Relaxed crystal structures

InMoS2 (P-6m2), relaxed in PBEsol:
{"group": "P-6m2", "cell": {"a": 3.151, "c": 9.119}, "sites": [["In", "1a", 0, 0, 0], ["Mo", "1d", "1/3", "2/3", 0.5], ["S", "2g", 0, 0, 0.3278]]}
